Relaxed structures from a DFT study of a Si dangling bond (backed by two Si and one O) near the interface of SiO2 on Si0.75Ge0.25(001) strained to Si

They can include metastable forms and reference structures, such as a clean host or a free molecule. Learned potentials proposed many of the starting structures, and made any amorphous part.

A reaction's end (Ge20H7O69Si113, charge +1), relaxed in r2SCAN:
209
Lattice="10.8886 0 0 0 10.8886 0 0.5327 0.1803 30.2467" pbc="T T T"
O 2.808 8.198 0.141
O 8.329 2.705 0.226
Si 4.39 4.102 0.63
Si 1.655 7.096 0.589
Si 3.954 9.295 0.597
Si 7.248 1.563 0.744
Si 7.471 7.401 0.729
Si 9.424 3.789 0.811
Si 9.173 9.129 0.756
Si 1.174 1.153 0.971
Si 2.811 5.414 1.841
Si 8.326 5.544 1.944
Si 5.592 8.199 1.927
Si 2.908 0.015 2.006
Si 5.689 2.772 2.038
Si 0.109 8.202 1.971
Si 8.28 10.857 2.096
Si 10.859 2.652 2.256
Si 1.515 4.082 3.335
Si 4.209 6.777 3.251
Si 4.243 1.431 3.355
Si 7.001 4.165 3.38
Si 9.702 6.809 3.375
Si 6.848 9.549 3.406
Si 1.461 9.559 3.356
Si 9.569 1.262 3.565
Si 2.877 2.764 4.729
Ge 5.537 5.454 4.739
Si 2.884 8.177 4.654
Si 8.295 8.188 4.71
Si 8.289 2.774 4.797
Ge 0.135 5.418 4.768
Ge 5.519 10.91 4.802
Ge 0.124 10.827 4.861
Ge 1.538 6.844 6.131
Ge 6.945 6.844 6.148
Si 4.156 9.505 6.148
Ge 1.52 1.402 6.166
Ge 6.926 1.417 6.194
Si 4.197 4.089 6.162
Si 9.659 4.065 6.188
Si 9.605 9.474 6.198
Si 8.301 5.436 7.528
Si 2.872 5.456 7.544
Si 5.545 8.197 7.533
Si 11.003 8.156 7.538
Si 2.845 10.875 7.541
Si 11.012 2.732 7.567
Si 5.542 2.764 7.562
Si 8.295 10.891 7.554
Si 4.182 1.385 8.881
Si 9.639 1.373 8.926
Si 1.513 4.078 8.898
Si 6.948 4.089 8.908
Si 4.206 6.836 8.916
Si 9.651 6.794 8.889
Si 1.475 9.517 8.895
Si 6.915 9.54 8.9
Si 8.294 8.167 10.224
Si 2.879 2.745 10.276
Si 8.298 2.75 10.299
Ge 5.572 5.444 10.299
Ge 11.003 5.408 10.279
Si 2.849 8.204 10.281
Ge 5.524 10.914 10.276
Ge 10.995 10.864 10.304
Ge 1.532 1.377 11.687
Ge 6.889 1.421 11.709
Si 4.217 4.072 11.7
Si 9.655 4.067 11.711
Ge 1.513 6.796 11.68
Ge 6.977 6.837 11.703
Si 9.593 9.476 11.651
Si 4.164 9.571 11.689
Si 10.934 8.107 13.012
Si 5.556 8.24 13.003
Si 8.22 10.827 12.991
Si 11.037 2.722 13.056
Si 2.91 5.436 13.074
Si 8.334 5.435 13.102
Si 2.858 10.909 13.14
Si 5.535 2.786 13.168
Si 9.602 1.291 14.254
Si 1.418 9.434 14.317
Si 1.554 4.061 14.415
Si 4.268 6.889 14.377
Si 6.878 9.532 14.435
Si 6.975 4.139 14.509
Si 9.646 6.804 14.505
Si 4.184 1.423 14.566
Si 10.896 10.756 15.589
Si 8.373 2.655 15.705
Si 2.804 8.162 15.701
Ge 11.089 5.415 15.823
Ge 5.77 5.745 15.848
Si 8.273 8.226 15.808
Ge 5.577 10.921 15.912
Si 3.026 2.978 15.951
O 1.074 0.903 16.282
Si 10.075 3.621 16.986
Si 4.208 4.607 17.09
Si 1.815 6.58 17.124
Si 3.951 9.617 17.098
Si 9.42 9.763 17.103
Si 7.297 1.167 17.157
Si 0.81 2.008 17.44
O 2.318 2.627 17.449
Ge 6.939 7.188 17.501
O 3.028 5.612 17.652
O 8.368 10.91 17.654
H 3.017 10.542 17.798
H 9.642 3.987 18.346
O 5.017 3.986 18.358
O 1.108 7.227 18.438
O 9.993 8.976 18.424
O 6.803 2.018 18.457
Si 5.337 8.572 18.613
O 11.201 1.198 18.75
Si 6.321 3.417 19.115
O 7.548 4.486 19.154
O 9.595 6.424 19.186
Si 10.634 7.68 19.171
Si 8.013 6.038 19.377
O 5.929 9.867 19.455
O 4.761 7.537 19.76
Si 10.919 1.241 20.338
O 5.85 3.124 20.617
O 9.329 1.183 20.702
O 11.044 8.142 20.666
O 0.666 2.618 20.866
O 4.646 0.804 21.026
O 7.748 6.354 20.963
Si 5.635 10.421 20.955
O 0.704 10.789 20.967
O 3.256 2.989 21.229
Si 4.563 7.678 21.367
Si 4.711 2.361 21.466
O 1.582 4.98 21.616
Si 10.938 9.451 21.61
O 7.038 10.901 21.574
O 3.038 7.278 21.72
Si 8.595 0.263 21.828
Si 1.773 3.359 21.768
O 4.932 9.207 21.779
O 9.358 9.725 21.87
O 5.518 6.679 22.198
Si 7.019 6.126 22.397
Si 2.325 6.08 22.538
O 7.006 4.565 22.855
O 5.198 2.557 23.004
O 0.796 9.176 23.009
O 8.739 0.989 23.26
O 1.506 2.832 23.272
O 3.466 5.247 23.335
O 7.703 6.98 23.597
O 1.341 6.694 23.658
Si 6.213 3.524 23.819
H 1.997 3.216 24.003
Si 0.668 8.068 24.17
O 10.022 7.758 24.482
Si 8.083 1.222 24.705
O 7.205 2.58 24.677
O 5.365 4.405 24.889
Si 3.932 5.135 24.864
Si 8.584 7.236 24.924
O 7.179 10.815 25.126
O 2.788 4.197 25.546
O 1.359 8.614 25.511
O 4.027 6.59 25.551
O 9.31 1.438 25.742
O 8.727 5.837 25.751
O 7.962 8.382 25.9
O 5.441 8.835 25.936
H 2.845 10.607 26.025
Si 6.884 9.569 26.125
O 0.747 2.716 26.345
Si 4.537 7.675 26.636
Si 2.162 9.457 26.624
Si 10.147 2.262 26.834
Si 2.022 3.582 26.817
O 9.349 3.627 27.204
Si 8.948 5.201 27.217
O 3.256 8.432 27.281
O 3.061 2.617 27.608
O 6.926 10.199 27.631
O 5.247 4.154 27.652
O 1.123 10.01 27.748
O 1.608 4.803 27.788
O 5.381 6.841 27.758
O 5.349 1.455 27.966
O 7.574 5.353 28.049
O 10.142 6.03 27.973
O 10.362 1.241 28.087
Si 4.537 2.82 28.234
Si 5.994 5.45 28.313
Si 6.152 0.241 28.696
Si 0.569 5.536 28.778
Si 11.074 10.838 28.754
O 1.365 6.738 29.512
H 7.718 7.347 29.541
O 10.013 9.841 29.459
O 5.098 10.204 29.515
O 7.214 0.944 29.686
O 4.345 3.102 29.839
O 10.969 4.421 29.853
O 5.739 5.348 29.921
O 1.119 0.509 29.979
H 2.565 2.714 30.048
H 1.809 2.882 30.11

A reaction's end (Ge20H7O69Si113, charge +1), relaxed in HSE06:
209
Lattice="10.8886 0 0 0 10.8886 0 0.5327 0.1803 30.2467" pbc="T T T"
O 2.834 8.198 0.173
O 8.328 2.721 0.263
Si 1.671 7.111 0.607
Si 4.454 4.203 0.722
Si 3.954 9.313 0.65
Si 1.241 1.235 0.83
Si 7.272 1.562 0.77
Si 7.476 7.398 0.784
Si 9.173 9.124 0.773
Si 9.436 3.792 0.855
Si 2.81 5.444 1.889
Si 2.845 0.016 2.014
Si 8.326 5.535 1.987
Si 0.11 8.199 1.985
Si 5.596 8.208 1.963
Si 5.694 2.751 2.061
Si 8.296 10.855 2.119
Si 10.894 2.613 2.228
Si 1.509 4.059 3.338
Si 4.222 6.79 3.29
Si 4.215 1.41 3.352
Si 6.999 4.159 3.407
Si 9.707 6.809 3.393
Si 1.468 9.543 3.374
Si 6.86 9.554 3.427
Si 9.592 1.273 3.565
Si 2.88 2.761 4.735
Si 2.876 8.173 4.679
Si 8.304 8.19 4.722
Si 8.296 2.763 4.802
Ge 0.145 5.41 4.773
Ge 5.538 5.446 4.765
Ge 5.516 10.913 4.807
Ge 0.125 10.819 4.865
Ge 1.54 6.832 6.147
Ge 1.521 1.396 6.17
Ge 6.926 1.414 6.2
Si 4.192 4.081 6.176
Si 9.661 4.061 6.19
Ge 6.952 6.843 6.159
Si 4.157 9.504 6.156
Si 9.608 9.474 6.209
Si 8.307 5.431 7.532
Si 5.545 8.196 7.537
Si 11.003 8.152 7.543
Si 2.847 10.872 7.546
Si 11.011 2.728 7.568
Si 5.543 2.76 7.568
Si 2.871 5.447 7.557
Si 8.294 10.886 7.559
Si 4.182 1.382 8.882
Si 9.637 1.371 8.924
Si 1.512 4.069 8.901
Si 6.951 4.085 8.907
Si 4.206 6.834 8.917
Si 9.652 6.791 8.89
Si 1.477 9.512 8.894
Si 6.916 9.536 8.902
Si 8.294 8.162 10.222
Si 2.878 2.739 10.274
Si 8.298 2.746 10.296
Ge 5.573 5.441 10.294
Ge 11.003 5.404 10.277
Si 2.849 8.201 10.279
Ge 5.524 10.911 10.276
Ge 10.994 10.859 10.298
Si 9.593 9.472 11.645
Ge 1.531 1.37 11.682
Ge 6.889 1.418 11.709
Si 4.216 4.068 11.692
Si 9.652 4.063 11.705
Ge 1.513 6.793 11.678
Ge 6.975 6.834 11.699
Si 4.16 9.568 11.684
Si 11.033 2.718 13.043
Si 10.932 8.108 13.005
Si 5.549 8.237 12.993
Si 8.222 10.819 12.984
Si 2.912 5.43 13.066
Si 8.331 5.43 13.093
Si 2.856 10.903 13.135
Si 5.529 2.784 13.16
Si 9.604 1.288 14.241
Si 1.417 9.432 14.313
Si 1.55 4.055 14.396
Si 4.264 6.886 14.365
Si 6.871 9.526 14.42
Si 6.97 4.136 14.494
Si 9.639 6.803 14.488
Si 4.177 1.419 14.556
Si 10.89 10.753 15.578
Si 8.368 2.65 15.681
Si 2.804 8.157 15.692
Ge 11.087 5.413 15.794
Ge 5.767 5.743 15.834
Si 8.259 8.216 15.79
Si 3.013 2.972 15.935
Ge 5.573 10.915 15.895
O 1.06 0.883 16.3
Si 10.067 3.622 16.952
Si 7.294 1.164 17.135
Si 4.198 4.601 17.068
Si 1.809 6.572 17.107
Si 3.954 9.609 17.088
Si 9.405 9.755 17.074
Si 0.797 2.014 17.429
O 2.303 2.627 17.428
Ge 6.934 7.178 17.494
O 3.02 5.604 17.631
O 8.362 10.906 17.625
H 3.023 10.534 17.787
O 5.016 3.981 18.329
H 9.629 4.001 18.306
O 6.799 2.021 18.43
O 1.091 7.214 18.415
O 9.983 8.959 18.385
Si 5.338 8.569 18.607
O 11.181 1.242 18.756
Si 6.313 3.412 19.092
O 7.54 4.478 19.141
Si 10.625 7.678 19.148
O 9.586 6.424 19.189
Si 8.009 6.026 19.373
O 5.927 9.864 19.447
O 4.772 7.54 19.762
Si 10.908 1.264 20.341
O 5.829 3.122 20.591
O 11.041 8.164 20.632
O 9.323 1.206 20.721
O 0.656 2.632 20.883
Si 5.633 10.424 20.941
O 4.64 0.802 21.003
O 7.746 6.321 20.963
O 0.692 10.806 20.952
O 3.245 2.981 21.24
Si 4.704 2.355 21.447
Si 4.576 7.689 21.365
O 1.591 4.986 21.622
Si 10.929 9.464 21.582
O 7.033 10.907 21.56
O 3.053 7.28 21.713
Si 8.587 0.266 21.825
Si 1.769 3.366 21.777
O 4.93 9.219 21.773
O 9.35 9.731 21.842
O 5.539 6.71 22.208
Si 7.027 6.124 22.401
Si 2.331 6.094 22.531
O 6.973 4.572 22.879
O 5.204 2.537 22.98
O 0.78 9.186 22.982
O 8.724 0.961 23.271
O 1.497 2.849 23.282
O 3.47 5.269 23.338
O 1.345 6.717 23.641
O 7.743 6.964 23.59
Si 6.192 3.504 23.817
H 1.959 3.257 24.016
Si 0.679 8.091 24.154
O 10.043 7.777 24.504
Si 8.085 1.22 24.715
O 7.191 2.566 24.671
O 5.315 4.339 24.9
Si 3.92 5.138 24.863
Si 8.608 7.235 24.922
O 7.19 10.821 25.173
O 1.4 8.651 25.47
O 2.738 4.252 25.551
O 4.075 6.58 25.556
O 9.319 1.465 25.733
O 8.758 5.839 25.751
O 7.962 8.373 25.891
O 5.45 8.838 25.973
Si 6.898 9.561 26.149
H 2.86 10.62 26.107
O 0.766 2.702 26.389
Si 4.548 7.669 26.649
Si 2.158 9.448 26.643
Si 2.031 3.589 26.828
Si 10.155 2.249 26.852
O 9.37 3.627 27.214
Si 9.006 5.209 27.213
O 3.249 8.402 27.278
O 3.147 2.633 27.535
O 5.377 4.142 27.666
O 6.941 10.173 27.664
O 5.393 6.828 27.77
O 1.087 9.958 27.75
O 1.656 4.75 27.872
O 10.223 6.028 27.928
O 5.395 1.443 27.999
O 10.351 1.198 28.077
Si 4.615 2.821 28.131
O 7.643 5.404 28.063
Si 6.069 5.474 28.323
Si 6.189 0.215 28.738
Si 0.6 5.532 28.809
Si 11.051 10.794 28.77
O 1.409 6.732 29.525
O 9.969 9.801 29.457
H 7.722 7.339 29.597
O 5.121 10.219 29.567
O 7.241 0.947 29.707
O 4.331 3.179 29.791
O 10.93 4.476 29.888
O 5.792 5.339 29.923
O 1.068 0.425 30.005
H 3.451 2.766 30.089
H 2.266 2.52 30.177

A reaction's end (Ge20H7O69Si113, charge +1), relaxed in HSE06:
209
Lattice="10.8886 0 0 0 10.8886 0 0.5327 0.1803 30.2467" pbc="T T T"
O 2.814 8.192 0.169
O 8.329 2.706 0.253
Si 4.397 4.11 0.643
Si 1.663 7.09 0.609
Si 3.957 9.29 0.619
Si 7.249 1.562 0.759
Si 9.428 3.784 0.833
Si 7.48 7.399 0.757
Si 9.182 9.129 0.775
Si 1.17 1.143 0.973
Si 2.822 5.417 1.86
Si 5.596 8.195 1.945
Si 5.688 2.769 2.046
Si 8.329 5.539 1.965
Si 0.112 8.195 1.985
Si 2.901 10.893 2.022
Si 8.281 10.855 2.107
Si 10.861 2.643 2.27
Si 1.52 4.075 3.341
Si 4.213 6.777 3.267
Si 4.239 1.429 3.358
Si 7.001 4.16 3.39
Si 9.704 6.807 3.387
Si 1.463 9.55 3.37
Si 6.851 9.546 3.416
Si 9.568 1.258 3.576
Si 2.878 2.761 4.735
Ge 5.539 5.449 4.749
Si 2.885 8.173 4.664
Si 8.297 8.186 4.715
Si 8.288 2.771 4.802
Ge 0.139 5.411 4.772
Ge 5.517 10.907 4.805
Ge 0.123 10.821 4.869
Ge 1.539 6.838 6.136
Ge 1.52 1.399 6.171
Ge 6.924 1.414 6.198
Si 4.196 4.085 6.167
Si 9.659 4.061 6.191
Ge 6.946 6.842 6.153
Si 4.155 9.502 6.153
Si 9.604 9.47 6.203
Si 8.303 5.432 7.528
Si 2.872 5.451 7.547
Si 5.544 8.196 7.534
Si 11.002 8.152 7.538
Si 2.845 10.871 7.542
Si 11.01 2.73 7.568
Si 5.541 2.761 7.564
Si 8.293 10.887 7.554
Si 4.18 1.383 8.878
Si 9.635 1.372 8.922
Si 1.513 4.074 8.895
Si 6.949 4.085 8.903
Si 4.203 6.835 8.914
Si 9.649 6.791 8.885
Si 1.474 9.513 8.89
Si 6.914 9.537 8.897
Si 8.293 8.164 10.216
Si 2.877 2.742 10.269
Si 8.296 2.747 10.293
Ge 5.571 5.441 10.291
Ge 11.002 5.407 10.273
Si 2.846 8.202 10.275
Ge 5.523 10.913 10.272
Ge 10.992 10.86 10.296
Si 9.59 9.473 11.641
Ge 1.53 1.373 11.677
Ge 6.887 1.419 11.706
Si 4.214 4.069 11.689
Si 9.651 4.065 11.7
Ge 1.511 6.795 11.677
Ge 6.974 6.836 11.695
Si 4.158 9.57 11.679
Si 11.032 2.72 13.038
Si 10.93 8.11 13.004
Si 5.548 8.239 12.989
Si 8.22 10.82 12.981
Si 2.91 5.432 13.062
Si 8.33 5.432 13.088
Si 2.855 10.905 13.13
Si 5.527 2.786 13.158
Si 9.604 1.289 14.236
Si 1.415 9.436 14.31
Si 1.549 4.056 14.392
Si 4.263 6.888 14.362
Si 6.869 9.528 14.418
Si 6.969 4.139 14.491
Si 9.636 6.805 14.486
Si 4.175 1.421 14.553
Si 10.889 10.756 15.575
Si 8.367 2.651 15.674
Si 2.803 8.159 15.687
Ge 11.085 5.415 15.79
Ge 5.766 5.747 15.832
Si 8.254 8.217 15.79
Si 3.011 2.975 15.932
Ge 5.571 10.917 15.894
O 1.055 0.887 16.299
Si 10.064 3.624 16.949
Si 7.294 1.169 17.131
Si 4.198 4.603 17.065
Si 1.808 6.574 17.101
Si 3.951 9.611 17.085
Si 9.403 9.757 17.071
Si 0.795 2.017 17.43
O 2.301 2.631 17.424
Ge 6.93 7.184 17.496
O 3.019 5.607 17.625
O 8.361 10.91 17.62
H 3.016 10.537 17.778
O 5.017 3.986 18.325
H 9.618 4.007 18.299
O 6.803 2.029 18.423
O 1.09 7.217 18.408
O 9.983 8.963 18.381
Si 5.329 8.572 18.612
O 11.183 1.247 18.759
Si 6.313 3.417 19.092
O 7.538 4.485 19.146
Si 10.625 7.682 19.144
O 9.585 6.428 19.183
Si 8.009 6.033 19.375
O 5.914 9.87 19.449
O 4.761 7.543 19.765
Si 10.908 1.268 20.345
O 5.829 3.118 20.586
O 11.045 8.166 20.626
O 9.322 1.206 20.717
O 0.653 2.634 20.89
Si 5.628 10.426 20.947
O 4.636 0.805 21.015
O 7.749 6.339 20.962
O 0.692 10.807 20.952
O 3.244 2.988 21.23
Si 4.701 2.361 21.449
Si 4.571 7.687 21.37
O 1.586 4.986 21.638
Si 10.928 9.464 21.578
O 7.031 10.908 21.556
O 3.051 7.276 21.725
Si 8.586 0.264 21.82
Si 1.771 3.366 21.782
O 4.928 9.217 21.777
O 9.347 9.728 21.83
O 5.538 6.706 22.206
Si 7.03 6.13 22.4
Si 2.329 6.093 22.549
O 6.989 4.572 22.859
O 5.198 2.557 22.98
O 0.774 9.185 22.98
O 8.729 0.954 23.268
O 1.514 2.834 23.284
O 3.464 5.264 23.354
O 7.737 6.966 23.597
O 1.342 6.723 23.655
Si 6.201 3.518 23.808
H 1.989 3.228 24.017
Si 0.669 8.097 24.158
O 10.034 7.783 24.505
Si 8.076 1.218 24.705
O 7.198 2.571 24.654
O 5.346 4.374 24.889
Si 3.929 5.129 24.877
Si 8.598 7.246 24.931
O 7.172 10.822 25.153
O 1.379 8.67 25.476
O 2.775 4.206 25.559
O 4.049 6.576 25.568
O 9.304 1.457 25.733
O 8.753 5.857 25.771
O 7.955 8.389 25.893
O 5.44 8.832 25.962
Si 6.879 9.571 26.141
H 2.868 10.63 26.072
O 0.747 2.714 26.364
Si 2.166 9.469 26.627
Si 4.535 7.669 26.651
Si 10.142 2.262 26.835
Si 2.018 3.584 26.83
O 9.351 3.631 27.207
Si 8.956 5.205 27.229
O 3.242 8.42 27.274
O 3.066 2.63 27.618
O 6.915 10.2 27.647
O 5.262 4.149 27.669
O 1.113 10.001 27.749
O 1.6 4.796 27.805
O 5.37 6.837 27.778
O 5.339 1.455 28
O 7.574 5.363 28.046
O 10.143 6.019 28.006
O 10.348 1.223 28.074
Si 4.537 2.826 28.249
Si 5.998 5.45 28.324
Si 6.15 0.241 28.718
Si 0.572 5.526 28.805
Si 11.069 10.834 28.753
O 1.375 6.719 29.539
O 10.022 9.84 29.48
O 5.106 10.204 29.546
H 7.732 7.339 29.571
O 7.213 0.945 29.703
O 4.334 3.121 29.85
O 10.979 4.413 29.882
O 5.751 5.344 29.931
O 1.116 0.526 29.966
H 2.637 2.654 30.133
H 1.874 2.838 30.19
